Relaxed structures from a DFT study of interstitial H near the interface of amorphous Al2O3 on amorphous In3GaZn2O8

They can include metastable forms and reference structures, such as a clean host or a free molecule. Learned potentials proposed many of the starting structures, and made any amorphous part.

A periodic cell (Al104Ga20HIn60O316Zn40, net moment 1 μB), relaxed in HSE06:
541
Lattice="11 11 0 -11 11 0 0 0 26.1985" pbc="T T T"
O -3.459 9.463 0.244
O 7.538 9.467 0.244
O 0.332 10.059 0.203
O 0.331 21.058 0.203
In -2.752 3.519 0.396
In -2.756 14.52 0.395
O -5.468 7.18 0.612
O 5.532 7.183 0.61
In 2.585 3.747 0.658
In 2.584 14.748 0.66
Zn -4.07 11.224 0.797
Zn 6.928 11.227 0.801
Zn -7.4 11.334 0.769
Zn 3.602 11.337 0.77
O -1.751 5.163 1.024
Ga -5.256 5.298 1.047
O -1.754 16.164 1.023
Ga -5.258 16.301 1.043
In 3.465 7.463 1.096
O 1.313 7.709 1.134
In -1.615 9.086 1.08
O -5.005 14.19 1.134
O 5.996 14.193 1.139
In 3.464 18.461 1.093
O 1.311 18.706 1.134
In -1.618 20.088 1.079
O 3.873 5.219 1.415
In 0.107 6.005 1.416
O 3.873 16.218 1.416
In 0.103 17.003 1.417
Zn 0.062 2.405 1.613
Zn 0.059 13.404 1.613
O -1.81 2.253 1.709
O -7.727 9.667 1.744
O 3.273 9.669 1.746
O -1.814 13.253 1.706
Zn -9.665 9.708 1.948
Zn 1.336 9.711 1.949
O -7.695 13.027 1.917
O 3.305 13.03 1.92
O 1.058 3.964 2.271
O 1.053 14.964 2.272
O -1.525 7.481 2.399
O -5.134 11.122 2.426
O 5.863 11.129 2.429
O -1.536 18.484 2.4
O -2.133 10.491 2.58
O 8.864 10.494 2.579
O -10.127 11.786 2.574
O 0.87 11.786 2.574
Zn -2.521 5.718 2.726
O -4.468 16.664 2.749
Zn -2.528 16.719 2.724
O -4.462 5.667 2.75
In -5.633 13.12 2.77
In 5.364 13.128 2.775
O -7.088 7.26 3.146
O 3.921 7.26 3.149
Zn 4.136 5.162 3.419
Zn 4.132 16.173 3.422
Zn -2.116 2.702 3.542
Ga -0.666 11.077 3.509
Ga 10.335 11.078 3.502
Ga -8.642 12.529 3.479
Ga 2.354 12.53 3.478
Zn -2.119 13.701 3.539
O 0.586 6.49 3.605
In -6.736 9.43 3.579
O 0.26 9.431 3.635
In 4.265 9.435 3.58
O 0.573 17.49 3.606
O 0.255 20.43 3.632
O -1.547 4.485 4.023
O -3.832 12.952 3.95
O 7.168 12.956 3.952
O -1.556 15.486 4.021
Ga -0.782 7.722 4.107
Ga -0.794 18.724 4.108
O -4.859 8.924 4.194
O 6.141 8.927 4.192
In -3.736 10.692 4.154
In 7.262 10.697 4.155
O -6.258 14.494 4.177
O 4.744 14.507 4.182
In 0.664 4.424 4.309
Zn 2.329 7.087 4.3
O -7.469 11.333 4.288
O 3.528 11.336 4.29
In 0.654 15.422 4.311
Zn 2.317 18.09 4.294
O -0.956 1.467 4.615
In -4.555 6.897 4.583
In 6.432 6.899 4.578
O -0.956 12.473 4.615
O 2.683 5.253 4.836
O 2.669 16.257 4.834
O 1.78 2.567 4.888
O 1.78 13.571 4.886
O -2.446 7.134 4.992
O -2.459 18.132 4.993
O -8.061 8.688 5.228
O 2.948 8.689 5.231
Zn 1.192 9.48 5.388
Zn 1.183 20.477 5.387
O -2.171 10.169 5.591
O 8.82 10.165 5.595
In -4.688 13.876 5.616
In 6.319 13.883 5.618
O -4.125 4.993 5.681
O -4.142 15.99 5.676
O -0.152 8.089 5.888
O -0.167 19.091 5.889
Zn -6.665 11.5 6.043
O -4.644 11.489 5.992
Zn 4.334 11.505 6.045
O 6.353 11.488 5.994
In -2.023 4.966 6.059
In -2.04 15.971 6.055
In 3.118 3.874 6.233
In 3.125 14.878 6.223
O 0.126 4.853 6.28
O -5.836 6.92 6.251
O 5.177 6.941 6.268
O 0.105 15.849 6.282
Zn 1.161 1.586 6.528
In -1.841 12.043 6.486
In 9.162 12.039 6.486
Zn 1.17 12.589 6.528
O -6.479 13.383 6.615
O 4.526 13.389 6.611
O -2.881 2.94 6.75
In -2.107 8.396 6.824
O -2.887 13.941 6.753
In -2.126 19.396 6.823
O -9.85 10.65 6.869
O 1.165 10.653 6.871
Zn 0.383 6.568 7.066
In -7.108 8.236 7.111
In 3.896 8.253 7.12
Zn 0.371 17.566 7.059
Zn -5.132 5.466 7.311
Zn -5.143 16.463 7.307
O -0.404 2.045 7.492
O -0.397 13.032 7.493
O -1.641 6.404 7.638
O -6.67 10.266 7.588
O 4.323 10.284 7.601
O -1.657 17.411 7.638
O 2.13 2.808 7.761
O 2.131 13.822 7.755
O 1.788 7.76 7.864
O -3.814 8.724 7.945
O 1.782 18.743 7.853
O 7.187 8.74 7.975
In -4.546 10.741 7.992
In 6.449 10.754 8.002
O 4.167 4.702 8.072
O 4.178 15.705 8.077
Ga 0.932 9.466 8.223
Ga 0.938 20.457 8.219
O 8.371 11.55 8.399
O -2.634 11.553 8.4
In -6.999 13.504 8.708
In 4.013 13.527 8.701
O -0.817 9.137 8.787
In 7.79 13.768 8.849
O -0.806 20.145 8.812
O -4.168 4.818 8.918
O -5.047 12.696 8.938
O 5.966 12.71 8.93
In -3.227 13.767 8.85
O -4.184 15.811 8.916
In 0.383 2.975 9.125
In 0.366 13.998 9.111
O -6.605 7.99 9.197
O 4.382 8.019 9.213
Zn -2.373 16.583 9.245
Zn -2.349 5.578 9.25
O -1.558 3.82 9.724
O -1.57 14.832 9.713
Zn 2.253 7.516 9.813
In -4.441 8.114 9.837
O -9.123 9.594 9.805
O 1.832 9.64 9.833
In -7.008 10.072 9.834
Zn 2.258 18.498 9.809
In 6.55 8.14 9.868
In 3.965 10.088 9.851
In 4.789 5.218 10.031
O -7.724 12.013 9.972
O 3.289 12.047 9.974
In 4.802 16.213 10.042
O -4.904 10.14 10.154
O 6.073 10.168 10.176
In -1.739 11.092 10.197
In 9.304 11.089 10.175
O -0.05 1.254 10.314
Ga -0.873 8.064 10.34
O -0.116 12.297 10.338
Ga -0.869 19.039 10.341
O 1.788 3.799 10.397
O -2.509 7.187 10.403
O 1.788 14.768 10.397
O -2.516 18.187 10.409
O 0.502 6.928 10.637
O 0.507 17.908 10.641
Zn 1.539 11.438 10.663
O -6.414 14.265 10.706
O 4.599 14.261 10.708
Zn -9.411 11.37 10.768
Zn 5.962 12.635 10.924
Zn -5.056 12.651 10.935
O -3.037 12.683 10.889
O 7.987 12.666 10.887
O 3.183 6.331 11.039
O 3.189 17.319 11.048
O -5.013 6.512 11.134
O 5.982 6.508 11.129
O -1.182 9.52 11.523
O -1.194 20.498 11.535
Ga 2.968 13.817 11.566
Ga -8.039 13.88 11.582
In -1.808 2.982 11.896
In 1.375 5.362 11.854
In -1.797 13.978 11.882
In 1.397 16.332 11.857
H 0.714 21.206 11.866
O -7.279 9.536 12.011
O 3.713 9.533 12.015
Zn -3.168 6.424 12.158
Zn -3.173 17.409 12.157
In -6.537 7.483 12.29
In 4.458 7.478 12.288
O -8.858 12.415 12.341
O 2.099 12.35 12.305
O -0.17 3.996 12.44
O -0.175 15.008 12.444
O -3.061 4.559 12.63
O -3.062 15.548 12.63
O -4.799 8.538 12.745
O 6.204 8.538 12.728
O -5.64 12.216 12.698
O 5.355 12.219 12.69
O 2.896 4.207 12.848
Zn -5.502 10.328 12.817
Zn 5.507 10.329 12.797
O 2.892 15.138 12.845
O -0.97 1.423 13.312
Ga -1.098 8.978 13.309
O -0.978 12.419 13.312
Ga -1.108 19.955 13.328
O -2.323 7.596 13.511
O -2.337 18.579 13.522
Ga 0.85 1.467 13.608
In -8.573 9.446 13.642
Ga 0.843 12.457 13.602
O 0.607 8.405 13.75
In 2.455 9.45 13.663
O 0.591 19.381 13.769
O 0.836 5.701 13.996
O 3.398 7.53 14.012
O 0.868 16.679 14.018
O 3.382 18.528 14.003
Al -0.058 4.23 14.165
Ga -5.098 13.031 14.222
Ga 5.902 13.035 14.214
Al -0.056 15.225 14.17
Al -3.492 4.216 14.304
O -5.33 14.875 14.262
O 5.672 14.878 14.261
Al -3.493 15.211 14.306
Zn 3.846 4.484 14.396
Zn 3.839 15.472 14.385
O -3.294 13.415 14.476
O 7.708 13.416 14.459
In -3.89 8.517 14.608
In 7.097 8.511 14.606
O -9.651 10.976 14.566
O 1.353 10.971 14.566
O 0.939 2.908 14.749
O -4.649 10.468 14.694
O 6.341 10.46 14.688
O 0.936 13.893 14.746
O -1.588 9.945 14.832
O 9.407 9.942 14.835
Al 0.724 7.105 14.956
Al 0.727 18.087 14.972
O -1.564 4.491 15.062
O -1.562 15.491 15.064
In -1.855 12.089 15.218
In 9.147 12.089 15.214
O -3.731 5.698 15.375
O -3.734 16.692 15.38
O -7.956 9.38 15.716
O 3.047 9.381 15.732
Al -7.38 7.636 15.85
O 4.04 5.775 15.926
O -0.815 7.266 15.871
Al 3.622 7.633 15.86
O -5.751 12.576 15.947
O 5.249 12.576 15.938
O 4.038 16.773 15.911
O -0.815 18.259 15.879
Al -2.041 5.973 15.967
O -5.393 7.683 15.954
O 5.607 7.681 15.96
Al -2.045 16.97 15.97
O 1.905 6.877 16.212
O 1.908 17.879 16.228
O 3.008 3.535 16.294
Al -1.25 8.975 16.313
Al -9.183 10.535 16.265
Al 1.814 10.535 16.27
Al -4.851 11.07 16.312
Al 6.147 11.068 16.305
O 3.009 14.532 16.29
Al -1.249 19.971 16.316
Al -5.247 5.861 16.406
Al 5.755 5.86 16.416
Al 1.219 2.654 16.51
Al 1.219 13.652 16.507
O -2.939 8.485 16.628
O 8.061 8.484 16.628
O -0.619 2.078 16.686
Al 2.369 5.199 16.711
O -0.618 13.075 16.689
Al 2.373 16.197 16.707
O -3.169 11.414 16.8
O 7.827 11.418 16.793
O 0.276 9.733 16.938
O -8.955 12.153 16.887
O 2.047 12.152 16.888
O 0.277 20.732 16.935
O 0.643 4.327 17.047
Al -6.463 13.875 16.966
Al 4.539 13.875 16.961
O 0.645 15.324 17.044
O -5.274 15.19 17.242
O 5.726 15.191 17.235
Al -1.229 3.596 17.391
O -5.514 9.854 17.403
O 5.487 9.855 17.403
Al -1.228 14.594 17.392
O -2.115 5.18 17.55
Al -4.48 8.282 17.497
Al 6.523 8.284 17.5
O -2.116 16.177 17.554
O -2.964 13.904 17.834
O 8.035 13.906 17.83
O -7.165 7.763 17.867
O 3.831 7.764 17.869
O -4.392 6.42 17.972
O -4.391 17.421 17.976
Al -3.743 4.476 18.119
Al -3.743 15.472 18.124
O -8.422 10.274 18.217
O 2.577 10.276 18.222
Al -6.931 9.415 18.343
Al 4.069 9.417 18.343
Al 7.908 12.251 18.345
Al -3.091 12.25 18.35
O 2.529 5.322 18.461
O -6.806 13.047 18.462
O 4.197 13.047 18.458
O 2.534 16.317 18.459
Al 0.82 9.642 18.676
Al -8.468 12.151 18.715
Al 2.535 12.152 18.716
Al 0.821 20.641 18.672
O 1.419 2.593 18.812
O 1.42 13.592 18.814
Al 2.686 6.982 18.958
Al 2.686 17.98 18.952
Al 1.084 4.392 19.085
Al 1.086 15.391 19.084
O -0.808 3.517 19.185
O 1.308 8.024 19.168
O -4.543 11.636 19.165
O 6.459 11.637 19.164
O -0.805 14.517 19.185
O 1.31 19.024 19.165
O -4.206 8.562 19.251
O 6.795 8.563 19.253
O -0.863 9.119 19.276
O -0.863 20.119 19.273
O -1.681 11.913 19.369
O 9.319 11.912 19.363
Al -0.123 1.876 19.54
O 0.023 5.781 19.452
Al -0.122 12.876 19.543
O 0.025 16.781 19.45
O -10.228 11.228 19.563
O 0.769 11.227 19.568
Al -3.81 6.834 19.698
Al -3.809 17.834 19.701
O -3.522 4.776 19.874
Al -1.585 5.069 19.949
Al -0.358 7.466 19.912
O -3.521 15.775 19.878
Al -1.582 16.069 19.948
Al -0.355 18.466 19.91
O -2.097 6.838 20.032
Al -5.939 12.578 19.973
Al 5.063 12.579 19.971
O -2.095 17.838 20.031
O -6.495 9.397 20.136
O 4.505 9.398 20.137
Al -4.646 10.027 20.284
Al 6.354 10.028 20.285
Al -1.535 10.384 20.263
Al 9.465 10.383 20.26
O -7.668 11.915 20.404
O 3.335 11.917 20.403
O 3.409 6.81 20.554
O 3.407 17.81 20.551
O 1.814 4.342 20.908
O -5.093 6.427 20.879
O 5.909 6.427 20.882
O 1.814 15.342 20.908
O -5.109 13.872 20.974
O 5.891 13.873 20.972
O -3.05 10.24 21.056
O 7.951 10.242 21.057
O 0.426 1.926 21.278
Al -6.201 7.805 21.291
Al 4.801 7.806 21.294
O 0.426 12.927 21.281
Al -4.886 15.672 21.329
Al 6.113 15.673 21.327
O -5.452 11.406 21.382
O 5.55 11.407 21.382
Al -7.229 10.518 21.476
Al 3.772 10.52 21.476
Al -10.067 11.213 21.465
Al 0.931 11.213 21.47
O -1.187 4.662 21.628
Al 2.918 5.527 21.649
O 0.125 7.457 21.625
O -8.942 9.85 21.552
O 2.058 9.852 21.553
O -1.186 15.662 21.627
Al 2.918 16.528 21.647
O 0.126 18.457 21.623
O -0.613 10.432 21.742
O 10.389 10.432 21.738
O -4.865 8.832 21.957
O 6.136 8.834 21.959
Al 1.348 3.124 22.091
Al 1.348 14.125 22.093
O 4.333 4.602 22.22
O 4.333 15.604 22.218
Al -4.513 12.714 22.304
Al 6.487 12.718 22.303
Al 1.673 8.179 22.39
Al 1.673 19.178 22.389
Al 0.081 5.78 22.517
Al 0.081 16.78 22.517
O -7.405 8.287 22.583
O 3.595 8.29 22.584
Al -3.475 9.607 22.643
Al 7.526 9.61 22.644
O -2.855 13.32 22.694
O 8.145 13.321 22.695
O -3.846 4.877 22.836
O 1.854 6.329 22.805
O -3.846 15.877 22.838
O 1.854 17.328 22.804
Al -2.199 4.132 22.984
O -8.268 13.437 23.017
O 2.733 13.439 23.018
Al -2.198 15.132 22.983
O 0.607 4.069 23.335
O -7.045 10.938 23.285
O 3.957 10.942 23.285
O 0.606 15.069 23.335
Al -0.589 10.007 23.431
O -10.008 11.433 23.432
O 0.993 11.435 23.435
Al -0.585 21.01 23.428
O -2.063 8.917 23.461
Al -6.882 14.416 23.519
Al 4.118 14.419 23.52
O -2.061 19.919 23.459
O -4 11.104 23.555
O 7.003 11.107 23.557
O -5.441 13.401 23.689
O 5.559 13.403 23.689
O -1.228 5.906 23.751
O -1.229 16.907 23.75
O 0.708 8.822 23.859
Al -8.377 11.874 23.877
Al 2.625 11.877 23.879
O 0.708 19.82 23.858
O -6.035 6.449 24.096
O 4.967 6.453 24.093
Al -4.489 5.775 24.241
Al -6.899 7.916 24.212
Al 4.102 7.919 24.212
Al -4.488 16.778 24.24
Al -5.615 10.813 24.332
Al 5.386 10.818 24.334
Al -2.472 12.527 24.255
Al 8.524 12.524 24.255
Al -1.799 7.397 24.407
Al -1.798 18.399 24.405
O -1.676 3.372 24.603
O -1.195 11.329 24.56
O 9.805 11.33 24.559
O -1.676 14.372 24.603
O -3.49 7.13 24.835
O -5.655 9.111 24.807
O 5.344 9.115 24.807
O -3.49 18.135 24.832
Al 0.06 3.828 24.968
Al 0.06 14.827 24.969
O 2.778 8.054 25.348
O -7.009 14.388 25.303
O 3.991 14.39 25.304
O 2.777 19.053 25.346
Al 0.51 0.591 25.351
Al 0.511 11.591 25.351
O -4.422 4.634 25.591
Al 0.977 8.409 25.619
O -8.672 11.607 25.55
O 2.33 11.609 25.552
O -3.559 12.794 25.642
O 7.441 12.796 25.645
Al -5.335 13.577 25.59
Al 5.667 13.583 25.591
O -4.421 15.64 25.592
Al 0.976 19.408 25.619
O -0.782 7.783 25.785
Al -4.498 8.22 25.814
Al 6.502 8.224 25.813
O -5.83 11.759 25.823
O 5.171 11.764 25.824
O -0.784 18.783 25.785
O 0.429 2.307 25.852
O 0.429 13.307 25.852
O 1.011 4.918 25.979
O 1.01 15.918 25.979
